Relaxed structures from a DFT study of these cases:
- MoOCl4 adsorbed on a full inhibitor layer of pyridine (bound by pyridine → C5H4N* + ½ H2; 4.7 per nm²) on bare W(110)
- the reaction MoOCl4 → MoOCl3* + Cl* at a full inhibitor layer of pyridine (bound by pyridine → C5H4N* + ½ H2; 4.7 per nm²) on bare W(110)
- MoOCl4 adsorbed on a full inhibitor layer of pyridine (bound by pyridine → C5H4N* + ½ H2; 4.7 per nm²), less one molecule per cell, on bare W(110)

They can include metastable forms and reference structures, such as a clean host or a free molecule. Learned potentials proposed many of the starting structures, and made any amorphous part.

A slab (C30Cl4H24MoN6OW84), relaxed in r2SCAN+rVV10 with the first 42 atoms held:
150
Lattice="12.9382 0 0 -5.9863 11.47 0 0 0 27.5" pbc="T T F"
W 3.862 0.273 6
W 11.586 0.819 6
W 6.373 1.365 6
W 1.159 1.912 6
W 8.883 2.458 6
W 3.669 3.004 6
W -1.545 3.55 6
W 6.179 4.096 6
W 0.965 4.643 6
W 8.69 5.189 6
W 3.476 5.735 6
W -1.738 6.281 6
W 5.986 6.827 6
W 0.772 7.374 6
W 8.497 7.92 6
W 3.283 8.466 6
W -1.931 9.012 6
W 5.793 9.558 6
W 0.579 10.104 6
W -4.635 10.651 6
W 3.09 11.197 6
W 0 0 8.235
W 7.724 0.546 8.235
W 2.51 1.092 8.235
W 10.235 1.639 8.235
W 5.021 2.185 8.235
W -0.193 2.731 8.235
W 7.531 3.277 8.235
W 2.317 3.823 8.235
W 10.042 4.37 8.235
W 4.828 4.916 8.235
W -0.386 5.462 8.235
W 7.338 6.008 8.235
W 2.124 6.554 8.235
W -3.09 7.101 8.235
W 4.635 7.647 8.235
W -0.579 8.193 8.235
W 7.145 8.739 8.235
W 1.931 9.285 8.235
W -3.283 9.832 8.235
W 4.441 10.378 8.235
W -0.772 10.924 8.235
W 3.677 3.024 10.443
W 0.978 4.636 10.44
W -1.906 9.001 10.441
W 3.857 0.267 10.463
W 11.582 0.81 10.504
W 6.386 1.356 10.466
W 1.146 1.903 10.481
W 8.889 2.444 10.467
W -1.548 3.548 10.486
W 6.212 4.085 10.462
W 8.688 5.187 10.48
W 3.486 5.738 10.509
W -1.746 6.285 10.454
W 5.988 6.818 10.525
W 0.762 7.374 10.459
W 8.488 7.936 10.473
W 3.282 8.455 10.474
W 5.803 9.542 10.507
W 0.575 10.112 10.47
W -4.639 10.638 10.456
W 3.112 11.178 10.458
W 2.513 1.112 12.556
W 5.037 2.132 12.598
W 9.985 4.407 12.647
W -0.359 5.467 12.612
W -3.102 7.104 12.632
W -0.602 8.225 12.643
W 7.794 0.534 12.702
W 10.241 1.681 12.678
W -0.169 2.796 12.669
W 7.518 3.273 12.684
W 2.29 3.801 12.673
W 4.844 4.753 12.672
W 7.32 6.074 12.71
W 2.075 6.642 12.678
W 7.108 8.8 12.7
W 1.858 9.284 12.657
W -3.267 9.854 12.667
W 4.375 10.38 12.695
W -0.854 10.894 12.678
W 12.909 0 12.768
W 4.577 7.657 12.826
O 6.261 7.421 14.023
N 3.469 4.862 14.217
C -1.293 6.539 14.197
N 5.414 0.804 14.33
C 6.691 1.47 14.312
C 3.553 6.306 14.335
C -0.346 1.384 14.445
N 11.395 2.123 14.43
N -2.536 5.833 14.366
N 7.469 9.952 14.533
C 2.209 10.405 14.481
Cl 6.65 4.703 14.596
C -4.085 9.926 14.609
N 3.502 10.924 14.627
C 2.669 4.058 15.018
H 0.063 7.932 15.136
C 2.532 6.89 15.19
H 3.586 0.565 15.298
H 3.085 3.088 15.259
C -0.88 7.406 15.257
H 2.436 7.963 15.25
C 4.562 1.023 15.404
H 10.093 3.406 15.412
C 7.114 2.052 15.547
C 11.009 2.847 15.535
H 5.642 9.91 15.486
H 0.379 9.967 15.51
C 0.412 1.432 15.647
H 8.132 2.418 15.603
C 9.814 5.843 15.606
C 1.385 10.349 15.633
H 1.364 0.914 15.66
H 8.925 5.235 15.708
Mo 5.04 7.074 15.713
C 6.706 9.982 15.654
C 3.888 11.431 15.827
H 10.877 0.347 15.891
C 1.779 4.695 15.927
C -3.505 9.953 15.897
C 1.721 6.048 16.017
H -2.428 9.879 15.97
C 4.953 1.687 16.525
C -1.539 7.43 16.459
C 6.28 2.172 16.623
H 1.192 4.072 16.583
C -1.25 2.793 16.713
C -2.647 6.583 16.651
C -0.05 2.049 16.779
H 1.084 6.515 16.755
Cl 7.162 7.045 16.773
C 7.254 10.105 16.901
C 1.809 10.818 16.852
C 3.08 11.402 16.934
C -4.287 10.078 17.023
Cl 4.608 5.253 17.076
H 4.246 1.824 17.334
H -1.172 8.045 17.274
Cl 4.221 8.553 17.26
H 6.621 2.651 17.532
H -1.628 3.339 17.568
H -3.171 6.543 17.596
H 0.519 2.003 17.701
H 1.166 10.769 17.722
H 6.604 10.135 17.764
H 9.447 0.33 17.867
H -3.829 10.119 18.006

A slab (C30Cl4H24MoN6OW84), relaxed in r2SCAN+rVV10 with the first 42 atoms held:
150
Lattice="12.9382 0 0 -5.9863 11.47 0 0 0 27.5" pbc="T T F"
W 3.862 0.273 6
W 11.586 0.819 6
W 6.373 1.365 6
W 1.159 1.912 6
W 8.883 2.458 6
W 3.669 3.004 6
W -1.545 3.55 6
W 6.179 4.096 6
W 0.965 4.643 6
W 8.69 5.189 6
W 3.476 5.735 6
W -1.738 6.281 6
W 5.986 6.827 6
W 0.772 7.374 6
W 8.497 7.92 6
W 3.283 8.466 6
W -1.931 9.012 6
W 5.793 9.558 6
W 0.579 10.104 6
W -4.635 10.651 6
W 3.09 11.197 6
W 0 0 8.235
W 7.724 0.546 8.235
W 2.51 1.092 8.235
W 10.235 1.639 8.235
W 5.021 2.185 8.235
W -0.193 2.731 8.235
W 7.531 3.277 8.235
W 2.317 3.823 8.235
W 10.042 4.37 8.235
W 4.828 4.916 8.235
W -0.386 5.462 8.235
W 7.338 6.008 8.235
W 2.124 6.554 8.235
W -3.09 7.101 8.235
W 4.635 7.647 8.235
W -0.579 8.193 8.235
W 7.145 8.739 8.235
W 1.931 9.285 8.235
W -3.283 9.832 8.235
W 4.441 10.378 8.235
W -0.772 10.924 8.235
W 3.672 3.003 10.435
W 0.973 4.63 10.436
W -1.905 8.995 10.44
W 3.861 0.267 10.467
W 11.579 0.809 10.498
W 6.379 1.37 10.49
W 1.15 1.9 10.483
W 8.873 2.451 10.48
W -1.554 3.543 10.482
W 6.203 4.094 10.481
W 8.691 5.187 10.49
W 3.474 5.74 10.467
W -1.741 6.281 10.454
W 5.981 6.833 10.506
W 0.769 7.375 10.453
W 8.492 7.918 10.483
W 3.28 8.465 10.474
W 5.815 9.552 10.496
W 0.577 10.117 10.47
W -4.637 10.627 10.455
W 3.109 11.186 10.46
W 2.5 1.082 12.555
W 5.025 2.178 12.642
W 10.011 4.399 12.639
W 4.757 4.835 12.574
W -0.358 5.447 12.599
W -0.571 8.233 12.629
W 7.774 0.546 12.718
W 10.227 1.679 12.684
W -0.191 2.759 12.656
W 7.495 3.287 12.725
W 2.275 3.762 12.742
W 7.328 6.02 12.728
W 2.127 6.574 12.708
W -3.075 7.085 12.664
W 7.131 8.75 12.701
W 1.877 9.289 12.657
W -3.26 9.832 12.656
W 4.382 10.395 12.691
W -0.858 10.904 12.671
W 4.612 7.721 12.775
W 6.917 11.442 12.771
O 6.301 7.367 14.033
C -1.201 6.59 14.171
N 5.383 0.78 14.351
C 6.657 1.441 14.356
N 11.39 2.1 14.437
N -2.456 5.943 14.449
C 3.76 6.481 14.379
C -0.359 1.349 14.452
N 7.463 9.931 14.511
C 2.255 10.377 14.493
C 3.888 4.033 14.641
N 4.537 5.288 14.584
C -4.092 9.858 14.594
N 3.546 10.889 14.648
C 2.467 3.994 14.93
Cl 7.361 4.719 14.857
C 2.398 6.491 14.896
H 0.274 7.967 14.943
C 1.752 5.232 15
H 4.494 3.27 15.118
C -0.667 7.47 15.167
H 3.604 0.365 15.344
H 10.105 3.407 15.41
H 0.745 5.191 15.401
C 4.57 0.834 15.473
C 11.032 2.861 15.527
H 2.086 3.16 15.504
H 2.06 7.343 15.471
H 5.631 9.814 15.453
H 0.427 9.919 15.52
C 0.42 1.418 15.642
C 7.087 1.945 15.627
C 6.689 9.909 15.629
C 1.444 10.269 15.647
H 1.355 0.869 15.66
H 8.102 2.309 15.702
C -2.861 5.938 15.76
H 10.929 0.28 15.924
Mo 5.471 6.523 15.859
C -3.523 9.818 15.887
C 3.948 11.338 15.863
H 9.226 5.324 15.991
H -2.45 9.703 15.966
C -1.178 7.512 16.438
C 4.972 1.403 16.637
C 6.282 1.945 16.727
C 0.018 2.129 16.743
C -1.18 2.876 16.679
C -2.262 6.67 16.747
Cl 4.266 8.191 16.922
C 7.23 9.977 16.88
C 1.895 10.653 16.888
C -4.309 9.929 17.009
C 3.168 11.228 16.985
Cl 7.368 6.915 17.18
H -0.708 8.124 17.201
H 4.295 1.429 17.481
H -1.526 3.467 17.517
Cl 4.727 5.008 17.491
H 0.623 2.138 17.643
H 6.638 2.353 17.666
H -2.667 6.608 17.747
H 6.576 9.967 17.741
H 1.266 10.554 17.763
H 9.547 0.107 17.932
H -3.858 9.922 17.996

A slab (C30H24N6W84), relaxed in r2SCAN+rVV10 with the first 42 atoms held:
144
Lattice="12.9382 0 0 -5.9863 11.47 0 0 0 25" pbc="T T F"
W 3.862 0.273 6
W 11.586 0.819 6
W 6.373 1.365 6
W 1.159 1.912 6
W 8.883 2.458 6
W 3.669 3.004 6
W -1.545 3.55 6
W 6.179 4.096 6
W 0.965 4.643 6
W 8.69 5.189 6
W 3.476 5.735 6
W -1.738 6.281 6
W 5.986 6.827 6
W 0.772 7.374 6
W 8.497 7.92 6
W 3.283 8.466 6
W -1.931 9.012 6
W 5.793 9.558 6
W 0.579 10.104 6
W -4.635 10.651 6
W 3.09 11.197 6
W 0 0 8.235
W 7.724 0.546 8.235
W 2.51 1.092 8.235
W 10.235 1.639 8.235
W 5.021 2.185 8.235
W -0.193 2.731 8.235
W 7.531 3.277 8.235
W 2.317 3.823 8.235
W 10.042 4.37 8.235
W 4.828 4.916 8.235
W -0.386 5.462 8.235
W 7.338 6.008 8.235
W 2.124 6.554 8.235
W -3.09 7.101 8.235
W 4.635 7.647 8.235
W -0.579 8.193 8.235
W 7.145 8.739 8.235
W 1.931 9.285 8.235
W -3.283 9.832 8.235
W 4.441 10.378 8.235
W -0.772 10.924 8.235
W 0.982 4.633 10.448
W 5.804 9.55 10.436
W -4.632 10.627 10.449
W 3.856 0.273 10.483
W 11.579 0.811 10.49
W 6.366 1.355 10.487
W 1.166 1.911 10.485
W 8.871 2.449 10.474
W 3.679 3.024 10.458
W -1.542 3.55 10.49
W 6.19 4.073 10.453
W 8.691 5.19 10.478
W 3.483 5.738 10.471
W -1.741 6.278 10.475
W 5.991 6.821 10.478
W 0.758 7.376 10.464
W 8.505 7.936 10.455
W 3.284 8.464 10.476
W -1.914 9.01 10.476
W 0.576 10.109 10.485
W 3.101 11.184 10.46
W 2.496 1.092 12.587
W 5.031 2.192 12.643
W 7.542 3.28 12.647
W 7.315 6 12.581
W 6.914 11.443 12.64
W 7.803 0.543 12.706
W 10.249 1.673 12.698
W -0.19 2.787 12.678
W 9.976 4.379 12.67
W 4.837 4.899 12.695
W -0.353 5.457 12.653
W 2.108 6.573 12.683
W -3.094 7.115 12.657
W 4.672 7.713 12.685
W -0.595 8.219 12.654
W 7.121 8.706 12.704
W 1.861 9.306 12.68
W -3.278 9.852 12.735
W 4.446 10.375 12.679
W -0.851 10.914 12.705
W 2.314 3.79 12.758
C 6.734 1.586 14.273
N -2.669 5.783 14.336
C -1.38 6.445 14.256
C 3.965 6.578 14.344
N 5.489 0.85 14.357
C -0.255 1.145 14.419
N 11.522 1.947 14.447
C 2.367 10.347 14.538
N 4.66 5.386 14.686
C -4.008 9.382 14.725
N 3.735 10.562 14.679
N 7.615 8.984 14.764
C 3.933 4.227 14.868
C 2.595 6.692 14.854
C 2.497 4.21 14.966
C 1.832 5.497 14.979
H 4.489 3.391 15.27
H 2.254 7.621 15.291
H 8.106 2.802 15.42
H 0.834 5.527 15.4
C -0.951 7.15 15.438
H 0.005 7.665 15.404
H 3.838 0.326 15.508
C 4.764 0.885 15.539
C 7.144 2.3 15.452
H 10.373 3.342 15.486
H 2.032 3.393 15.51
H 8.61 5.275 15.49
C 9.564 5.794 15.529
H 1.431 0.487 15.58
C 0.541 1.108 15.602
C 11.24 2.699 15.57
H 0.515 10.21 15.606
C 1.583 10.371 15.707
H 5.923 8.446 15.805
C 6.947 8.791 15.909
C 4.286 10.802 15.88
H 5.356 10.965 15.894
C -3.365 9.558 15.964
H -2.31 9.8 15.971
C 5.193 1.545 16.646
C 6.415 2.276 16.607
C -1.656 7.089 16.605
C 0.177 1.773 16.744
C -0.967 2.605 16.716
C -2.892 6.38 16.654
C 2.15 10.601 16.949
C 3.525 10.83 17.032
C 7.542 9.024 17.136
C -4.057 9.414 17.156
H 4.587 1.518 17.543
H 6.77 2.792 17.49
H -1.277 7.577 17.495
H 0.771 1.687 17.647
H -1.265 3.189 17.578
H 9.459 6.345 17.561
H 1.531 10.621 17.839
H 6.973 8.883 18.046
H 4.01 11.03 17.979
H -3.551 9.578 18.102

A slab (C30Cl4H24MoN6OW84, net moment 2.7 μB), relaxed in r2SCAN+rVV10 with the first 42 atoms held:
150
Lattice="12.9382 0 0 -5.9863 11.47 0 0 0 27.5" pbc="T T F"
W 3.862 0.273 6
W 11.586 0.819 6
W 6.373 1.365 6
W 1.159 1.912 6
W 8.883 2.458 6
W 3.669 3.004 6
W -1.545 3.55 6
W 6.179 4.096 6
W 0.965 4.643 6
W 8.69 5.189 6
W 3.476 5.735 6
W -1.738 6.281 6
W 5.986 6.827 6
W 0.772 7.374 6
W 8.497 7.92 6
W 3.283 8.466 6
W -1.931 9.012 6
W 5.793 9.558 6
W 0.579 10.104 6
W -4.635 10.651 6
W 3.09 11.197 6
W 0 0 8.235
W 7.724 0.546 8.235
W 2.51 1.092 8.235
W 10.235 1.639 8.235
W 5.021 2.185 8.235
W -0.193 2.731 8.235
W 7.531 3.277 8.235
W 2.317 3.823 8.235
W 10.042 4.37 8.235
W 4.828 4.916 8.235
W -0.386 5.462 8.235
W 7.338 6.008 8.235
W 2.124 6.554 8.235
W -3.09 7.101 8.235
W 4.635 7.647 8.235
W -0.579 8.193 8.235
W 7.145 8.739 8.235
W 1.931 9.285 8.235
W -3.283 9.832 8.235
W 4.441 10.378 8.235
W -0.772 10.924 8.235
W 3.677 3.025 10.447
W 0.978 4.635 10.438
W -1.906 9.001 10.438
W 3.859 0.27 10.464
W 11.579 0.815 10.502
W 6.382 1.354 10.459
W 1.148 1.902 10.483
W 8.882 2.452 10.48
W -1.544 3.548 10.486
W 6.213 4.089 10.456
W 8.692 5.198 10.479
W 3.486 5.736 10.507
W -1.745 6.283 10.455
W 5.985 6.816 10.545
W 0.758 7.375 10.456
W 8.485 7.93 10.476
W 3.285 8.452 10.479
W 5.806 9.541 10.506
W 0.576 10.114 10.471
W -4.635 10.641 10.45
W 3.109 11.175 10.458
W 2.516 1.112 12.556
W 5.061 2.151 12.602
W 7.562 3.272 12.614
W -0.366 5.462 12.612
W -3.109 7.109 12.63
W -0.604 8.231 12.638
W 7.798 0.52 12.696
W 10.253 1.686 12.685
W -0.165 2.797 12.669
W 2.302 3.796 12.668
W 9.975 4.412 12.654
W 4.865 4.746 12.697
W 2.084 6.627 12.659
W 7.123 8.794 12.691
W 1.86 9.277 12.664
W -3.263 9.858 12.659
W 4.373 10.375 12.679
W -0.85 10.898 12.678
W 7.296 6.053 12.761
W 4.572 7.651 12.828
W 6.925 11.462 12.765
O 6.269 7.475 14.012
N 3.435 4.953 14.192
C -1.311 6.55 14.181
N 5.434 0.817 14.336
C 6.701 1.491 14.29
C -0.34 1.355 14.45
N 11.419 2.119 14.43
N -2.555 5.847 14.359
C 3.442 6.403 14.398
N 7.462 9.959 14.517
C 2.223 10.4 14.486
C -4.092 9.939 14.594
N 3.518 10.908 14.623
Cl 6.383 4.856 14.767
C 2.741 4.054 15.008
H 0.02 7.992 15.09
H 3.245 3.123 15.227
C 2.339 6.831 15.21
C -0.914 7.451 15.221
H 3.638 0.548 15.355
C 4.61 1.018 15.434
H 10.145 3.437 15.406
H 2.28 7.885 15.441
C 7.138 2.119 15.496
H 8.144 2.521 15.517
C 11.04 2.845 15.536
H 5.633 9.801 15.471
H 0.39 9.992 15.526
C 9.796 5.87 15.603
C 6.695 9.892 15.638
C 1.4 10.369 15.639
H 1.333 0.814 15.691
C 0.398 1.359 15.667
H 8.905 5.264 15.713
C 3.915 11.418 15.816
H 10.915 0.306 15.874
C 1.788 4.575 15.893
C 1.551 5.926 15.948
C -3.512 9.921 15.883
Mo 5.241 6.755 15.971
H -2.433 9.876 15.952
C -1.561 7.476 16.428
C 5.017 1.699 16.54
C 6.33 2.226 16.594
H 1.291 3.901 16.571
C -2.655 6.615 16.639
C -1.241 2.756 16.724
H 0.845 6.315 16.666
C -0.069 1.97 16.8
C 1.831 10.854 16.85
C 7.242 9.918 16.889
C 3.108 11.42 16.924
C -4.297 9.934 17.012
H -1.195 8.103 17.234
Cl 4.19 8.494 17.159
Cl 7.204 6.826 17.275
H 4.333 1.828 17.368
H 6.672 2.738 17.485
Cl 4.395 5.189 17.504
H -1.617 3.303 17.58
H -3.163 6.574 17.59
H 0.478 1.89 17.732
H 6.59 9.853 17.748
H 1.189 10.823 17.722
H 9.484 0.349 17.852
H -3.842 9.915 17.996
